Relaxed structures from a DFT study of interstitial He at the intrinsic stacking fault on (111) in Cu (Fm-3m)

They can include metastable forms and reference structures, such as a clean host or a free molecule. Learned potentials proposed many of the starting structures, and made any amorphous part.

A guest at one site (Cu132He), relaxed in r2SCAN:
133
Lattice="7.5852 -4.3793 0 0 8.7586 0 0 0 22.7193" pbc="T T T"
Cu 1.264 -0.73 2.034
Cu 3.79 -0.729 2.033
Cu 6.319 -0.728 2.041
Cu 0 1.459 2.034
Cu 2.529 1.459 2.034
Cu 5.06 1.46 2.041
Cu 1.264 3.646 2.033
Cu 3.795 3.651 2.041
Cu 6.324 3.65 2.033
Cu 0 5.835 2.041
Cu 2.529 5.835 2.041
Cu 5.054 5.84 2.041
Cu 6.321 -3.648 4.087
Cu 5.04 -1.45 4.09
Cu 7.583 -1.461 4.087
Cu 1.264 0.729 4.092
Cu 3.793 0.731 4.087
Cu 6.321 0.729 4.111
Cu 2.531 2.918 4.087
Cu 5.074 2.929 4.09
Cu 1.264 5.089 4.09
Cu 3.793 5.109 4.111
Cu 0.002 7.297 4.087
Cu 2.527 7.297 4.087
Cu 6.273 -2.163 6.101
Cu 3.841 2.217 6.101
Cu 1.264 6.513 6.101
Cu 0.005 0.002 6.154
Cu 2.524 0.002 6.154
Cu 5.041 0.015 6.171
Cu 7.58 -0.023 6.171
Cu 1.264 2.184 6.154
Cu 6.343 2.195 6.171
Cu 2.534 4.356 6.171
Cu 5.074 4.395 6.171
Cu 3.771 6.575 6.171
Cu 7.362 -2.791 8.116
Cu 2.752 1.588 8.116
Cu 1.264 7.77 8.116
Cu 3.769 -0.717 8.242
Cu 6.274 -0.689 8.248
Cu 7.573 1.398 8.248
Cu 5.116 1.479 8.248
Cu 1.264 3.622 8.242
Cu 3.84 3.69 8.248
Cu 6.345 3.662 8.242
Cu 2.541 5.777 8.248
Cu 4.998 5.859 8.248
He 1.264 0.729 8.846
Cu 6.322 -3.64 10.32
Cu 5.046 -1.454 10.325
Cu 7.577 -1.466 10.32
Cu 3.792 0.74 10.32
Cu 6.321 0.729 10.34
Cu 2.537 2.913 10.32
Cu 5.069 2.926 10.325
Cu 1.264 5.095 10.325
Cu 3.793 5.109 10.34
Cu 0.009 7.294 10.32
Cu 2.519 7.294 10.32
Cu 1.264 0.729 10.66
Cu 3.783 -0.725 12.398
Cu 6.309 -0.723 12.406
Cu 5.07 1.466 12.406
Cu 1.264 3.638 12.398
Cu 3.805 3.656 12.406
Cu 6.331 3.654 12.398
Cu 0 5.824 12.406
Cu 2.529 5.824 12.406
Cu 5.044 5.845 12.406
Cu 7.54 -2.894 12.476
Cu 2.574 1.485 12.476
Cu 1.264 7.976 12.476
Cu 2.538 -1.466 14.486
Cu 5.059 -1.462 14.471
Cu 1.264 0.729 14.498
Cu 3.802 0.724 14.486
Cu 6.321 0.729 14.476
Cu 0 2.93 14.486
Cu 2.528 2.93 14.486
Cu 5.055 2.918 14.471
Cu 7.576 2.914 14.486
Cu 1.264 5.111 14.471
Cu 3.793 5.109 14.476
Cu 6.312 5.103 14.486
Cu 3.796 -2.191 16.534
Cu 6.321 -2.19 16.534
Cu 2.532 -0.002 16.54
Cu 5.06 -0.003 16.534
Cu 1.264 2.192 16.54
Cu 3.793 2.189 16.534
Cu 6.318 2.188 16.534
Cu 0.001 4.382 16.534
Cu 2.528 4.382 16.534
Cu 5.054 4.376 16.534
Cu 7.583 4.377 16.54
Cu 1.264 6.568 16.534
Cu 5.058 -2.92 18.59
Cu 1.264 -0.731 18.592
Cu 3.794 -0.731 18.591
Cu 6.322 -0.731 18.59
Cu 0 1.459 18.592
Cu 2.529 1.459 18.592
Cu 5.056 1.459 18.59
Cu 3.792 3.648 18.59
Cu 6.32 3.648 18.591
Cu 1.264 3.65 18.591
Cu 0.001 5.839 18.59
Cu 2.528 5.839 18.59
Cu 5.057 -1.46 20.647
Cu 1.264 0.729 20.645
Cu 3.794 0.729 20.646
Cu 6.321 0.729 20.645
Cu 0 2.92 20.646
Cu 2.529 2.92 20.646
Cu 5.057 2.919 20.647
Cu 1.264 5.109 20.647
Cu 3.793 5.109 20.645
Cu 6.32 5.109 20.646
Cu 0 7.297 20.646
Cu 2.529 7.297 20.646
Cu 6.32 -2.19 22.703
Cu 0.001 0 22.698
Cu 2.528 0 22.698
Cu 5.057 0.001 22.702
Cu 7.584 -0.002 22.702
Cu 1.264 2.189 22.698
Cu 3.794 2.19 22.703
Cu 6.323 2.188 22.702
Cu 2.53 4.378 22.702
Cu 5.057 4.38 22.702
Cu 1.264 6.567 22.703
Cu 3.791 6.568 22.702

A guest at one site (Cu132He), relaxed in r2SCAN:
133
Lattice="7.5852 -4.3793 0 0 8.7586 0 0 0 22.7193" pbc="T T T"
Cu 3.792 -0.73 2.05
Cu 0 1.459 2.046
Cu 2.529 1.459 2.046
Cu 1.265 3.648 2.05
Cu 6.322 3.649 2.05
Cu 1.265 8.027 2.046
Cu 5.055 -2.919 2.054
Cu 6.319 -0.73 2.054
Cu 5.059 1.461 2.054
Cu 3.795 3.65 2.054
Cu 0.001 5.835 2.054
Cu 2.528 5.835 2.054
Cu 6.319 -3.647 4.101
Cu 5.048 -1.456 4.11
Cu 7.582 -1.46 4.101
Cu 1.265 0.729 4.095
Cu 3.795 0.732 4.101
Cu 6.321 0.729 4.12
Cu 2.533 2.919 4.101
Cu 5.066 2.924 4.11
Cu 1.265 5.098 4.11
Cu 3.793 5.108 4.12
Cu 0.002 7.294 4.101
Cu 2.527 7.294 4.101
Cu 6.303 -2.18 6.148
Cu 2.531 -0.002 6.143
Cu 1.265 2.191 6.143
Cu 3.812 2.2 6.148
Cu 7.583 4.377 6.143
Cu 1.265 6.547 6.148
Cu 5.049 0.007 6.176
Cu 7.583 -0.012 6.176
Cu 6.332 2.192 6.176
Cu 2.531 4.367 6.176
Cu 5.066 4.386 6.176
Cu 3.782 6.572 6.176
Cu 5.041 -2.908 8.235
Cu 7.534 -2.891 8.15
Cu 3.78 -0.723 8.246
Cu 6.303 -0.723 8.235
Cu 2.58 1.489 8.15
Cu 5.073 1.471 8.235
Cu 1.265 3.634 8.246
Cu 3.811 3.656 8.235
Cu 6.334 3.656 8.246
Cu 0.003 5.819 8.235
Cu 2.526 5.819 8.235
Cu 1.265 7.968 8.15
Cu 1.265 0.729 9.942
Cu 6.321 -3.641 10.313
Cu 5.046 -1.454 10.315
Cu 7.577 -1.465 10.313
Cu 3.793 0.739 10.313
Cu 6.321 0.729 10.294
Cu 2.537 2.914 10.313
Cu 5.068 2.925 10.315
Cu 1.265 5.095 10.315
Cu 3.793 5.108 10.294
Cu 0.009 7.293 10.313
Cu 2.52 7.293 10.313
He 1.265 0.729 11.721
Cu 3.773 -0.719 12.408
Cu 6.282 -0.687 12.392
Cu 7.568 1.403 12.392
Cu 5.115 1.471 12.392
Cu 1.265 3.626 12.408
Cu 3.832 3.692 12.392
Cu 6.341 3.66 12.408
Cu 2.547 5.782 12.392
Cu 5 5.851 12.392
Cu 7.364 -2.793 12.521
Cu 2.75 1.587 12.521
Cu 1.265 7.772 12.521
Cu 2.554 -1.465 14.511
Cu 5.072 -1.469 14.48
Cu 1.265 0.729 14.472
Cu 3.809 0.71 14.511
Cu 6.321 0.729 14.488
Cu 0.009 2.942 14.511
Cu 2.52 2.942 14.511
Cu 5.043 2.91 14.48
Cu 7.561 2.914 14.511
Cu 1.265 5.125 14.48
Cu 3.793 5.108 14.488
Cu 6.305 5.089 14.511
Cu 3.799 -2.192 16.55
Cu 5.061 -0.006 16.55
Cu 6.315 2.188 16.55
Cu 0.002 4.385 16.55
Cu 2.527 4.385 16.55
Cu 5.053 4.374 16.55
Cu 6.323 -2.191 16.551
Cu 0.001 -0.001 16.555
Cu 2.528 -0.001 16.555
Cu 1.265 2.188 16.555
Cu 3.791 2.188 16.551
Cu 1.265 6.57 16.551
Cu 5.058 -2.92 18.605
Cu 1.265 -0.73 18.607
Cu 3.794 -0.731 18.606
Cu 6.321 -0.731 18.605
Cu 0.001 1.458 18.607
Cu 2.528 1.458 18.607
Cu 5.057 1.459 18.605
Cu 1.265 3.65 18.606
Cu 3.793 3.648 18.605
Cu 6.32 3.648 18.606
Cu 0.001 5.838 18.605
Cu 2.528 5.838 18.605
Cu 6.32 -3.65 20.66
Cu 5.057 -1.46 20.662
Cu 1.265 0.729 20.661
Cu 3.794 0.729 20.66
Cu 6.321 0.729 20.66
Cu -0.001 2.919 20.66
Cu 2.53 2.919 20.66
Cu 5.057 2.919 20.662
Cu 1.265 5.108 20.662
Cu 3.793 5.108 20.66
Cu 0 7.297 20.66
Cu 2.529 7.297 20.66
Cu 6.319 -2.189 22.716
Cu 2.529 -0.001 22.713
Cu 5.057 0.001 22.717
Cu 1.265 2.189 22.713
Cu 3.795 2.19 22.716
Cu 6.323 2.189 22.717
Cu -0.001 4.377 22.717
Cu 2.53 4.377 22.717
Cu 5.058 4.38 22.717
Cu 1.265 6.566 22.716
Cu 3.791 6.568 22.717
Cu 0 8.757 22.713

A guest at one site (Cu132He), relaxed in r2SCAN:
133
Lattice="7.5852 -4.3793 0 0 8.7586 0 0 0 22.7193" pbc="T T T"
Cu 7.584 -4.379 0.011
Cu 3.795 -2.19 0.001
Cu 6.323 -2.19 0.007
Cu 2.529 0.001 0.011
Cu 5.059 -0.001 0.001
Cu 1.264 2.192 0.011
Cu 3.79 2.19 0.007
Cu 6.318 2.19 0.001
Cu 0 4.384 0.001
Cu 2.528 4.384 0.001
Cu 5.054 4.379 0.001
Cu 1.264 6.573 0.007
Cu 5.057 -2.92 2.058
Cu 1.264 -0.728 2.064
Cu 3.794 -0.729 2.059
Cu 6.323 -0.728 2.058
Cu 0 1.461 2.064
Cu 2.528 1.461 2.064
Cu 5.056 1.459 2.058
Cu 7.584 1.463 2.058
Cu 6.319 3.65 2.059
Cu 1.264 3.652 2.059
Cu 3.79 3.651 2.058
Cu 2.529 5.842 2.058
Cu 6.32 -3.649 4.116
Cu 2.529 -1.458 4.116
Cu 5.058 -1.459 4.112
Cu 1.264 0.731 4.118
Cu 3.793 0.73 4.116
Cu 6.321 0.731 4.113
Cu 0 2.922 4.116
Cu 2.527 2.922 4.116
Cu 5.055 2.92 4.112
Cu 7.584 2.921 4.116
Cu 1.264 5.112 4.112
Cu 3.792 5.111 4.113
Cu 3.794 -2.189 6.167
Cu 6.321 -2.188 6.17
Cu 0 0.002 6.173
Cu 2.528 0.002 6.173
Cu 5.058 0.001 6.167
Cu 1.264 2.19 6.173
Cu 3.792 2.191 6.17
Cu 6.319 2.19 6.167
Cu 0 4.382 6.167
Cu 2.528 4.382 6.167
Cu 5.055 4.38 6.167
Cu 1.264 6.571 6.17
Cu 5.056 -2.918 8.224
Cu 1.264 -0.728 8.229
Cu 3.799 -0.732 8.217
Cu 6.32 -0.728 8.224
Cu 0 1.461 8.229
Cu 2.528 1.461 8.229
Cu 5.057 1.461 8.224
Cu 7.584 1.461 8.224
Cu 6.314 3.647 8.217
Cu 1.264 3.658 8.217
Cu 3.792 3.651 8.224
Cu 2.529 5.84 8.224
Cu 2.553 -1.462 10.268
Cu 5.071 -1.467 10.296
Cu 1.264 0.731 10.313
Cu 3.808 0.711 10.268
Cu 6.321 0.731 10.288
Cu 0.009 2.944 10.268
Cu 2.518 2.944 10.268
Cu 5.042 2.913 10.296
Cu 7.56 2.917 10.268
Cu 1.264 5.127 10.296
Cu 3.792 5.111 10.288
Cu 6.305 5.09 10.268
Cu 7.358 -2.787 12.267
Cu 2.755 1.592 12.267
Cu 1.264 7.768 12.267
Cu 3.774 -0.718 12.376
Cu 6.28 -0.683 12.392
Cu 7.566 1.403 12.392
Cu 5.116 1.473 12.392
Cu 1.264 3.629 12.376
Cu 3.833 3.696 12.392
Cu 6.339 3.661 12.376
Cu 2.547 5.783 12.392
Cu 4.997 5.853 12.392
He 1.264 0.731 13.039
Cu 6.321 -3.649 14.465
Cu 2.529 -1.457 14.465
Cu 5.054 -1.457 14.464
Cu 3.792 0.73 14.465
Cu 6.321 0.731 14.484
Cu 0.001 2.921 14.465
Cu 2.527 2.921 14.465
Cu 5.059 2.922 14.464
Cu 7.584 2.922 14.465
Cu 1.264 5.108 14.464
Cu 3.792 5.111 14.484
Cu 1.264 0.731 14.828
Cu 3.808 -2.195 16.538
Cu 6.33 -2.194 16.531
Cu 5.071 -0.009 16.538
Cu 3.783 2.185 16.531
Cu 6.305 2.184 16.538
Cu 0.001 4.398 16.538
Cu 2.526 4.398 16.538
Cu 5.042 4.371 16.538
Cu 1.264 6.581 16.531
Cu 2.578 -0.028 16.624
Cu 1.264 2.249 16.624
Cu 7.535 4.352 16.624
Cu 7.583 -2.917 18.633
Cu 3.812 -0.74 18.627
Cu 6.331 -0.731 18.599
Cu 2.53 1.462 18.633
Cu 5.049 1.454 18.599
Cu 7.582 1.472 18.599
Cu 3.782 3.648 18.599
Cu 6.301 3.64 18.627
Cu 1.264 3.673 18.627
Cu 5.064 5.833 18.599
Cu 2.531 5.851 18.599
Cu 1.264 8.027 18.633
Cu 2.532 -1.459 20.673
Cu 5.067 -1.464 20.665
Cu 1.264 0.731 20.682
Cu 3.795 0.728 20.673
Cu 6.321 0.731 20.656
Cu 0.002 2.925 20.673
Cu 2.526 2.925 20.673
Cu 5.046 2.915 20.665
Cu 7.58 2.921 20.673
Cu 1.264 5.122 20.665
Cu 3.792 5.111 20.656
Cu 6.318 5.107 20.673

A guest at one site (Cu132He), relaxed in r2SCAN:
133
Lattice="7.5852 -4.3793 0 0 8.7586 0 0 0 22.7193" pbc="T T T"
Cu 5.057 -2.92 2.05
Cu 1.266 -0.732 2.027
Cu 3.791 -0.732 2.027
Cu 6.304 -0.721 2.029
Cu 0 1.461 2.027
Cu 2.529 1.459 2.031
Cu 5.058 1.461 2.027
Cu 1.263 3.648 2.027
Cu 3.795 3.648 2.027
Cu 6.339 3.659 2.029
Cu 0 5.838 2.05
Cu 2.529 5.818 2.029
Cu 7.538 -1.433 4.04
Cu 5.105 2.946 4.04
Cu 2.529 7.243 4.04
Cu 6.338 -3.634 4.109
Cu 5.035 -1.454 4.109
Cu 1.269 0.732 4.093
Cu 3.789 0.732 4.093
Cu 6.305 0.745 4.109
Cu 2.529 2.913 4.093
Cu 1.259 5.086 4.109
Cu 3.799 5.086 4.109
Cu 0.022 7.304 4.109
Cu 2.529 -0.259 6.056
Cu 1.041 2.318 6.056
Cu 4.017 2.318 6.056
Cu 6.262 -2.171 6.188
Cu 0.022 0.012 6.182
Cu 5.036 0.012 6.182
Cu 7.539 0.041 6.188
Cu 6.381 2.208 6.188
Cu 2.529 4.353 6.182
Cu 5.104 4.42 6.188
Cu 1.252 6.507 6.188
Cu 3.806 6.507 6.188
He 2.529 1.459 6.776
Cu 5.057 -2.92 8.277
Cu 1.268 -0.731 8.256
Cu 3.789 -0.731 8.256
Cu 6.315 -0.727 8.261
Cu 0.002 1.462 8.256
Cu 5.056 1.462 8.256
Cu 1.262 3.646 8.256
Cu 3.796 3.646 8.256
Cu 6.328 3.652 8.261
Cu 0 5.838 8.277
Cu 2.529 5.831 8.261
Cu 2.529 1.459 8.593
Cu 2.529 -1.457 10.33
Cu 5.066 -1.468 10.335
Cu 6.333 0.725 10.335
Cu 0.003 2.917 10.33
Cu 5.054 2.917 10.33
Cu 7.577 2.911 10.335
Cu 1.262 5.12 10.335
Cu 3.795 5.12 10.335
Cu 6.31 5.104 10.335
Cu 1.218 0.702 10.406
Cu 3.839 0.702 10.406
Cu 2.529 2.972 10.406
Cu 5.057 -2.92 12.413
Cu 7.577 -2.914 12.423
Cu 3.792 -0.741 12.423
Cu 6.317 -0.728 12.408
Cu 2.529 1.459 12.432
Cu 5.066 1.465 12.423
Cu 1.255 3.653 12.423
Cu 3.803 3.653 12.423
Cu 6.326 3.651 12.408
Cu 0 5.838 12.413
Cu 2.529 5.833 12.408
Cu 1.266 8.017 12.423
Cu 5.059 -1.462 14.475
Cu 7.583 -1.459 14.477
Cu 1.262 0.728 14.479
Cu 3.796 0.728 14.479
Cu 6.324 0.728 14.475
Cu 2.529 2.922 14.479
Cu 5.06 2.92 14.477
Cu 7.584 2.917 14.475
Cu 1.264 5.111 14.475
Cu 3.793 5.111 14.475
Cu 6.319 5.107 14.475
Cu 2.529 7.295 14.477
Cu 3.793 -2.19 16.531
Cu 6.322 -2.191 16.531
Cu 2.529 -0.001 16.531
Cu 5.058 -0.001 16.531
Cu 1.265 2.189 16.531
Cu 3.793 2.189 16.531
Cu 6.321 2.189 16.531
Cu 0.001 4.378 16.531
Cu 2.529 4.38 16.531
Cu 5.057 4.378 16.531
Cu 1.265 6.569 16.531
Cu -0.001 8.757 16.531
Cu 5.057 -2.92 18.586
Cu 3.793 -0.731 18.585
Cu 6.322 -0.731 18.587
Cu 0 1.459 18.585
Cu 2.529 1.459 18.584
Cu 5.058 1.459 18.585
Cu 1.264 3.649 18.585
Cu 3.794 3.649 18.585
Cu 6.321 3.649 18.587
Cu 0 5.838 18.586
Cu 2.529 5.838 18.587
Cu 1.264 8.027 18.585
Cu 6.322 -3.648 20.642
Cu 5.056 -1.461 20.642
Cu 1.265 0.729 20.637
Cu 3.793 0.729 20.637
Cu 6.321 0.731 20.642
Cu 0 2.919 20.642
Cu 2.529 2.918 20.637
Cu 5.058 2.919 20.642
Cu 1.263 5.107 20.642
Cu 3.794 5.107 20.642
Cu 0.002 7.297 20.642
Cu 2.529 7.297 20.642
Cu 6.318 -2.189 22.699
Cu 0.003 0.001 22.691
Cu 2.529 -0.001 22.693
Cu 5.055 0.001 22.691
Cu 7.583 0.001 22.699
Cu 1.265 2.189 22.693
Cu 3.793 2.189 22.693
Cu 6.325 2.19 22.699
Cu 2.529 4.375 22.691
Cu 5.06 4.381 22.699
Cu 1.264 6.565 22.699
Cu 3.794 6.565 22.699

A guest at one site (Cu132He), relaxed in r2SCAN:
133
Lattice="7.5852 -4.3793 0 0 8.7586 0 0 0 22.7193" pbc="T T T"
He 2.528 1.459 0.6
Cu 1.266 -0.731 2.066
Cu 3.79 -0.731 2.066
Cu 6.316 -0.728 2.069
Cu 0.001 1.461 2.066
Cu 5.056 1.461 2.066
Cu 1.263 3.647 2.066
Cu 3.794 3.647 2.066
Cu 6.325 3.651 2.069
Cu 0 5.838 2.085
Cu 2.528 5.833 2.069
Cu 5.057 5.838 2.085
Cu 2.528 1.459 2.413
Cu 2.528 -1.452 4.134
Cu 5.07 -1.468 4.14
Cu 6.334 0.72 4.14
Cu 0.007 2.914 4.134
Cu 5.049 2.914 4.134
Cu 7.571 2.912 4.14
Cu 1.265 5.124 4.14
Cu 3.792 5.124 4.14
Cu 6.308 5.1 4.14
Cu 1.217 0.701 4.22
Cu 3.84 0.701 4.22
Cu 2.528 2.973 4.22
Cu 3.795 -2.181 6.201
Cu 6.328 -2.197 6.201
Cu 2.528 -0.004 6.231
Cu 5.075 -0.011 6.226
Cu 1.262 2.19 6.231
Cu 3.795 2.19 6.231
Cu 6.314 2.182 6.201
Cu 0.009 4.376 6.201
Cu 2.528 4.399 6.226
Cu 5.047 4.376 6.201
Cu 7.567 4.368 6.226
Cu 1.262 6.577 6.201
Cu 7.583 -2.924 8.273
Cu 3.796 -0.731 8.273
Cu 6.33 -0.736 8.265
Cu 2.528 1.459 8.279
Cu 5.059 1.456 8.273
Cu 6.312 3.643 8.265
Cu 1.266 3.652 8.273
Cu 3.791 3.652 8.273
Cu 0 5.838 8.258
Cu 2.528 5.848 8.265
Cu 5.057 5.838 8.258
Cu 1.26 8.027 8.273
Cu 2.528 -1.46 10.329
Cu 5.059 -1.462 10.325
Cu 1.263 0.728 10.331
Cu 3.793 0.728 10.331
Cu 6.323 0.727 10.325
Cu 0.001 2.918 10.329
Cu 2.528 2.92 10.331
Cu 5.056 2.918 10.329
Cu 7.583 2.918 10.325
Cu 1.265 5.111 10.325
Cu 3.792 5.111 10.325
Cu 6.319 5.106 10.325
Cu 7.583 -2.92 12.392
Cu 3.793 -0.732 12.392
Cu 6.321 -0.731 12.393
Cu 2.528 1.459 12.393
Cu 5.058 1.459 12.392
Cu 1.263 3.65 12.392
Cu 3.793 3.65 12.392
Cu 6.321 3.649 12.393
Cu 0 5.838 12.39
Cu 2.528 5.838 12.393
Cu 5.057 5.838 12.39
Cu 1.263 8.026 12.392
Cu 1.264 0.729 14.448
Cu 3.792 0.729 14.448
Cu 2.528 2.918 14.448
Cu 6.321 -3.649 14.451
Cu 5.056 -1.462 14.451
Cu 6.321 0.73 14.451
Cu -0.001 2.919 14.452
Cu 5.057 2.919 14.452
Cu 1.263 5.108 14.451
Cu 3.794 5.108 14.451
Cu 0.001 7.297 14.451
Cu 2.528 7.297 14.452
Cu 6.318 -2.19 16.508
Cu 0.002 0 16.5
Cu 2.528 -0.001 16.502
Cu 5.054 0 16.5
Cu 7.583 0.001 16.508
Cu 1.264 2.189 16.502
Cu 3.792 2.189 16.502
Cu 6.324 2.19 16.508
Cu 2.528 4.376 16.5
Cu 5.059 4.38 16.508
Cu 1.264 6.565 16.508
Cu 3.793 6.565 16.508
Cu 3.791 -0.732 18.555
Cu 6.304 -0.721 18.557
Cu 0 1.461 18.555
Cu 2.528 1.459 18.56
Cu 5.057 1.461 18.555
Cu 1.262 3.648 18.555
Cu 3.794 3.648 18.555
Cu 6.338 3.658 18.557
Cu 0 5.838 18.577
Cu 2.528 5.818 18.557
Cu 5.057 5.838 18.577
Cu 1.266 8.026 18.555
Cu 6.337 -3.635 20.637
Cu 5.035 -1.455 20.637
Cu 7.538 -1.433 20.568
Cu 1.269 0.732 20.622
Cu 3.788 0.732 20.622
Cu 6.305 0.744 20.637
Cu 2.528 2.913 20.622
Cu 5.104 2.946 20.568
Cu 1.259 5.087 20.637
Cu 3.798 5.087 20.637
Cu 2.528 7.243 20.568
Cu 0.021 7.304 20.637
Cu 2.528 -0.257 22.584
Cu 1.043 2.317 22.584
Cu 4.014 2.317 22.584
Cu 6.263 -2.172 22.716
Cu 0.021 0.011 22.709
Cu 5.036 0.011 22.709
Cu 7.54 0.04 22.716
Cu 6.379 2.207 22.716
Cu 2.528 4.354 22.709
Cu 5.102 4.419 22.716
Cu 1.251 6.508 22.716
Cu 3.806 6.508 22.716

A guest at one site (Cu132He), relaxed in r2SCAN:
133
Lattice="7.5852 -4.3793 0 0 8.7586 0 0 0 22.7193" pbc="T T T"
He 1.264 0.726 1.022
Cu 3.779 -0.723 2.062
Cu 6.306 -0.71 2.067
Cu 7.575 1.435 2.067
Cu 5.082 1.462 2.067
Cu 1.264 3.633 2.061
Cu 3.808 3.67 2.067
Cu 6.335 3.657 2.062
Cu 2.539 5.815 2.067
Cu 5.031 5.841 2.067
Cu 7.451 -2.843 2.196
Cu 2.662 1.537 2.196
Cu 1.264 7.873 2.197
Cu 5.07 -1.468 4.138
Cu 1.264 0.729 4.145
Cu 6.321 0.729 4.144
Cu 5.044 2.911 4.138
Cu 1.264 5.123 4.138
Cu 3.793 5.109 4.144
Cu 2.552 -1.466 4.173
Cu 3.809 0.711 4.173
Cu 0.007 2.942 4.173
Cu 2.521 2.942 4.173
Cu 7.561 2.913 4.173
Cu 6.304 5.091 4.173
Cu 3.8 -2.192 6.211
Cu 6.323 -2.192 6.213
Cu 0 -0.001 6.22
Cu 2.528 -0.001 6.22
Cu 5.062 -0.006 6.211
Cu 1.264 2.189 6.219
Cu 3.79 2.188 6.213
Cu 6.313 2.187 6.211
Cu 0.002 4.386 6.211
Cu 2.526 4.386 6.211
Cu 5.052 4.373 6.211
Cu 1.264 6.571 6.213
Cu 1.264 -0.73 8.271
Cu 3.795 -0.732 8.268
Cu 6.323 -0.731 8.267
Cu 0 1.459 8.271
Cu 2.528 1.459 8.271
Cu 5.055 1.458 8.267
Cu 3.791 3.648 8.267
Cu 6.319 3.648 8.268
Cu 1.264 3.651 8.268
Cu 0 5.84 8.267
Cu 2.528 5.84 8.267
Cu 5.058 5.837 8.267
Cu 2.529 -1.461 10.327
Cu 5.058 -1.461 10.329
Cu 1.264 0.729 10.33
Cu 3.793 0.729 10.327
Cu 6.321 0.729 10.325
Cu 0 2.92 10.327
Cu 2.528 2.92 10.327
Cu 5.056 2.919 10.329
Cu 7.584 2.919 10.327
Cu 1.264 5.11 10.329
Cu 3.792 5.109 10.325
Cu 6.32 5.108 10.327
Cu 7.584 -2.92 12.393
Cu 3.792 -0.73 12.392
Cu 6.321 -0.729 12.393
Cu 2.529 1.46 12.393
Cu 5.057 1.458 12.393
Cu 7.584 1.459 12.393
Cu 1.264 3.649 12.392
Cu 3.792 3.65 12.393
Cu 6.321 3.649 12.392
Cu 2.529 5.838 12.393
Cu 5.056 5.838 12.393
Cu 1.264 8.027 12.393
Cu 1.264 0.729 14.45
Cu 6.321 -3.65 14.452
Cu 5.056 -1.46 14.452
Cu 3.793 0.73 14.452
Cu 6.321 0.729 14.455
Cu -0.001 2.919 14.452
Cu 2.529 2.919 14.452
Cu 5.057 2.92 14.452
Cu 1.264 5.108 14.452
Cu 3.792 5.109 14.455
Cu 0 7.298 14.452
Cu 2.528 7.298 14.452
Cu 6.319 -2.189 16.507
Cu 0 0 16.504
Cu 2.528 0 16.504
Cu 5.055 0.001 16.508
Cu 1.264 2.189 16.504
Cu 3.795 2.19 16.507
Cu 6.323 2.19 16.508
Cu 0 4.377 16.508
Cu 2.528 4.377 16.508
Cu 5.058 4.38 16.508
Cu 1.264 6.566 16.507
Cu 3.791 6.569 16.508
Cu 5.052 -2.914 18.565
Cu 1.264 -0.73 18.556
Cu 3.79 -0.729 18.563
Cu 6.313 -0.729 18.565
Cu 0 1.459 18.556
Cu 2.528 1.459 18.556
Cu 5.062 1.465 18.565
Cu 1.264 3.646 18.563
Cu 3.8 3.65 18.565
Cu 6.323 3.65 18.563
Cu 0.002 5.831 18.565
Cu 2.526 5.831 18.565
Cu 6.304 -3.632 20.603
Cu 5.044 -1.453 20.638
Cu 7.561 -1.455 20.603
Cu 1.264 0.729 20.632
Cu 3.809 0.747 20.603
Cu 6.321 0.729 20.632
Cu 2.552 2.924 20.603
Cu 5.069 2.926 20.638
Cu 1.264 5.094 20.638
Cu 3.792 5.109 20.632
Cu 0.007 7.275 20.603
Cu 2.521 7.275 20.603
Cu 2.665 -0.079 22.58
Cu 1.264 2.346 22.581
Cu 7.448 4.3 22.58
Cu 6.335 -2.198 22.715
Cu 5.083 -0.004 22.71
Cu 7.575 0.023 22.709
Cu 3.778 2.181 22.715
Cu 6.305 2.168 22.71
Cu 2.539 4.403 22.709
Cu 5.03 4.376 22.71
Cu 3.808 6.547 22.71
Cu 1.264 6.584 22.715
